Relaxed structures from a DFT study of rutile TiO2; (111) film strained 50% of the way to the lattice of RhO2

They can include metastable forms, forms that only their symmetry keeps from distorting, and reference structures, such as a clean host or a free molecule. Many lattices were held, and may come from another functional. Learned potentials proposed many of the starting structures, and made any amorphous part.

A crystal, started in the rutile structure (TiO2), relaxed in PBEsol while clamped as a (111) film:
{"group": "Cm", "cell": {"a": 6.492, "b": 6.407, "c": 2.955, "beta": 90.15}, "sites": [["O", "2a", 0.1942, 0.5, 0.0022], ["O", "2a", 0.3024, 0, 0.0019], ["O", "4b", 0.4982, 0.3044, 0.5024], ["Ti", "2a", 0.0017, 0.5, 0.4902], ["Ti", "2a", 0.0029, 0, 0.9999]]}

A crystal, started in the rutile structure (TiO2), relaxed in PBEsol while clamped as a (111) film:
{"group": "C2/m", "cell": {"a": 13.481, "b": 6.407, "c": 6.505, "beta": 118.8}, "sites": [["O", "4g", 0, 0.1956, 0], ["O", "4h", 0, 0.3044, 0.5], ["O", "4i", 0.1244, 0.5, 0.321], ["O", "4i", 0.1245, 0, 0.4278], ["O", "4i", 0.1251, 0, 0.8197], ["O", "4i", 0.1252, 0.5, 0.9306], ["O", "8j", 0.25, 0.1956, 0.2498], ["Ti", "2b", 0, 0.5, 0], ["Ti", "2c", 0, 0, 0.5], ["Ti", "4i", 0.125, 0.5, 0.6373], ["Ti", "4i", 0.125, 0, 0.1127], ["Ti", "4i", 0.25, 0, 0.7328]]}

A crystal, started in the rutile structure (TiO2), relaxed in r2SCAN+rVV10 while clamped as a (111) film:
{"group": "C2/m", "cell": {"a": 13.504, "b": 6.403, "c": 6.487, "beta": 118.57}, "sites": [["O", "4g", 0, 0.1957, 0], ["O", "4h", 0, 0.3043, 0.5], ["O", "4i", 0.1246, 0.5, 0.3212], ["O", "4i", 0.1249, 0, 0.4283], ["O", "4i", 0.1249, 0, 0.8201], ["O", "4i", 0.1252, 0.5, 0.93], ["O", "8j", 0.25, 0.1957, 0.2498], ["Ti", "2b", 0, 0.5, 0], ["Ti", "2c", 0, 0, 0.5], ["Ti", "4i", 0.125, 0.5, 0.6334], ["Ti", "4i", 0.125, 0, 0.1166], ["Ti", "4i", 0.25, 0, 0.7379]]}

A crystal, started in the rutile structure (TiO2), relaxed in LDA while clamped as a (111) film:
{"group": "C2/m", "cell": {"a": 13.373, "b": 6.35, "c": 6.434, "beta": 118.6}, "sites": [["O", "4g", 0, 0.196, 0], ["O", "4h", 0, 0.304, 0.5], ["O", "4i", 0.1246, 0.5, 0.3214], ["O", "4i", 0.1249, 0, 0.4281], ["O", "4i", 0.125, 0, 0.8207], ["O", "4i", 0.1253, 0.5, 0.9296], ["O", "8j", 0.25, 0.196, 0.25], ["Ti", "2b", 0, 0.5, 0], ["Ti", "2c", 0, 0, 0.5], ["Ti", "4i", 0.125, 0.5, 0.6293], ["Ti", "4i", 0.125, 0, 0.1207], ["Ti", "4i", 0.25, 0, 0.7437]]}
